Relaxed surfaces of KBeSb (P63/mmc)

Miller indices refer to the conventional cell with roughly a = 4.2 Å, c = 10.8 Å. A slab's termination, or an adsorbate's site, needn't be the most stable one. Unless it was free, the lattice is the bulk crystal's, which may come from another functional.

A (0001) slab (4 Be, 4 K and 4 Sb atoms), relaxed in r2SCAN:
12
Lattice="4.2144 0 0 0 7.2996 0 0 0 26.3553" pbc="T T F"
K 0 0.081 8.16
Be 0 4.846 10.42
Sb 2.107 6.066 10.43
Be 2.107 1.246 10.532
Sb 0 2.451 10.535
K 2.107 3.672 13.188
K 0 7.278 13.167
Sb 2.107 1.199 15.82
Be 0 2.404 15.824
Sb 0 4.883 15.925
Be 2.107 6.104 15.935
K 2.107 3.569 18.195

A (0001) slab (2 Be, 2 K and 2 Sb atoms), relaxed in r2SCAN with the first 3 atoms held:
6
Lattice="4.2144 0 0 -2.1072 3.6498 0 0 0 23.6565" pbc="T T F"
Be 2.107 1.217 10.479
Sb 0 2.433 10.479
K 0 0 13.178
K 0 0 7.874
Sb 2.107 1.217 15.776
Be 0 2.433 15.871

A (11-24) slab (14 Be, 14 K and 14 Sb atoms), relaxed in r2SCAN:
42
Lattice="7.2996 0 0 0 13.6962 0 0 0 25.5255" pbc="T T F"
K 0.084 4.306 7.457
K 7.216 11.154 7.457
Sb 1.261 0.968 7.676
Sb 6.038 7.816 7.676
Be 6.461 0.466 8.344
Be 0.839 7.315 8.344
K 3.695 2.949 9.331
K 3.604 9.797 9.331
Be 5.034 6.418 9.382
Be 2.265 13.266 9.382
Sb 2.576 6.328 9.479
Sb 4.724 13.176 9.479
Sb 6.157 5.034 11.036
Sb 1.142 11.882 11.036
Be 1.287 5.05 11.097
Be 6.013 11.898 11.097
K 0.07 1.696 11.192
K 7.229 8.544 11.192
K 3.65 0.364 12.763
Sb 2.525 3.788 12.763
Be 4.948 3.788 12.763
K 3.65 7.212 12.763
Be 2.352 10.636 12.763
Sb 4.775 10.636 12.763
K 0.07 5.88 14.333
K 7.229 12.728 14.333
Be 1.287 2.526 14.428
Be 6.013 9.374 14.428
Sb 6.157 2.542 14.489
Sb 1.142 9.39 14.489
Sb 2.576 1.248 16.046
Sb 4.724 8.096 16.046
Be 5.034 1.158 16.144
Be 2.265 8.006 16.144
K 3.695 4.627 16.194
K 3.604 11.475 16.194
Be 0.839 0.262 17.181
Be 6.461 7.11 17.181
Sb 1.261 6.608 17.85
Sb 6.038 13.457 17.85
K 0.084 3.27 18.069
K 7.216 10.118 18.069

A (11-23) slab (24 Be, 24 K and 24 Sb atoms), relaxed in r2SCAN:
72
Lattice="13.0316 0 0 -4.0888 14.0149 0 0 0 26.4703" pbc="T T F"
K 0.011 0.17 7.667
Sb 7.257 7.223 7.991
Sb 9.551 0.281 8.121
K 4.402 5.028 8.297
K 2.513 12.039 8.361
Be 7.531 5.151 8.813
Be 5.672 12.165 8.86
Sb 1.623 2.956 8.981
Sb -0.311 10.024 8.998
K 10.789 3.418 9.158
K 8.978 9.938 9.196
Be 0.637 4.866 9.705
Be -1.375 11.867 9.741
Be 6.033 7.888 9.944
Be 8.145 0.948 9.987
Sb 7.332 3.261 10.117
Sb 5.378 10.275 10.131
K 4.455 1.251 10.441
K 2.457 8.28 10.396
Be 0.81 1.696 10.896
Be -1.149 8.725 10.873
Sb -0.541 6.336 10.999
Sb -2.685 13.31 10.965
K 8.963 6.494 11.4
K 6.89 13.509 11.507
Sb 5.315 6.524 11.83
Sb 3.278 13.546 11.808
Be 5.986 4.198 11.913
Be 3.986 11.216 11.894
K 2.482 4.458 12.368
K 0.473 11.472 12.384
Sb -0.524 2.493 12.747
Sb -2.541 9.493 12.718
Be -1.185 4.818 12.812
Be -3.269 11.79 12.808
K 8.934 2.646 13.236
K 6.907 9.58 13.235
Be 6.079 0.436 13.662
Be 3.994 7.407 13.658
Sb 3.333 9.733 13.723
Sb 5.351 2.732 13.752
K 2.337 0.753 14.087
K 0.327 7.767 14.102
Be 11.856 1.01 14.576
Sb 10.526 5.702 14.641
Be 9.855 8.027 14.557
Sb 8.474 12.694 14.662
K 4.862 12.732 14.963
K 6.878 5.732 15.07
Sb 3.351 5.889 15.471
Sb 1.406 12.93 15.505
Be 3.959 3.5 15.598
Be 2 10.529 15.574
K -1.645 10.975 16.029
K 0.352 3.946 16.074
Sb 10.464 1.95 16.34
Sb 8.509 8.965 16.353
Be 9.808 4.338 16.526
Be 7.696 11.278 16.483
Be 4.185 0.359 16.729
Be 2.173 7.36 16.765
K 6.863 2.287 17.274
K 5.053 8.807 17.313
Sb 3.12 2.202 17.472
Sb 1.187 9.27 17.489
Be 10.17 0.06 17.61
Be 8.311 7.074 17.657
K 0.296 0.187 18.109
K -1.592 7.198 18.173
Sb 6.29 11.945 18.349
Sb 8.584 5.003 18.479
K 2.799 12.056 18.804

A (11-22) slab (12 Be, 12 K and 12 Sb atoms), relaxed in r2SCAN:
36
Lattice="7.2996 0 0 0 11.5888 0 0 0 27.3376" pbc="T T F"
K 0.121 5.059 7.598
Sb 2.407 7.44 8.543
Sb 1.209 1.874 8.612
K 0.073 10.004 9.219
Be 4.492 7.204 9.347
Be 6.43 1.543 9.427
K 3.657 4.094 9.625
Be 2.237 1.023 10.648
Be 1.41 6.714 10.626
Sb 6.24 6.702 10.747
Sb 4.698 0.958 10.812
K 3.568 9.364 11.624
K 0.062 3.514 11.8
Sb 1.108 0.199 12.637
Be 5.986 0.205 12.737
Sb 2.524 5.996 12.66
Be 4.942 5.966 12.704
K 7.281 8.553 13.609
K 3.632 2.7 13.729
Be 1.293 5.287 14.633
Be 2.337 11.048 14.6
Sb 6.174 5.256 14.678
Sb 4.758 11.054 14.701
K 3.711 7.739 15.538
K 7.218 1.888 15.714
Sb 1.048 10.295 16.526
Sb 2.59 4.55 16.59
Be 5.06 4.539 16.711
Be 5.886 10.23 16.69
K 0.007 7.159 17.712
Be 2.78 9.709 17.91
Be 0.842 4.049 17.991
K 3.722 1.249 18.118
Sb 4.859 9.379 18.726
Sb 6.057 3.812 18.794
K 3.771 6.194 19.739
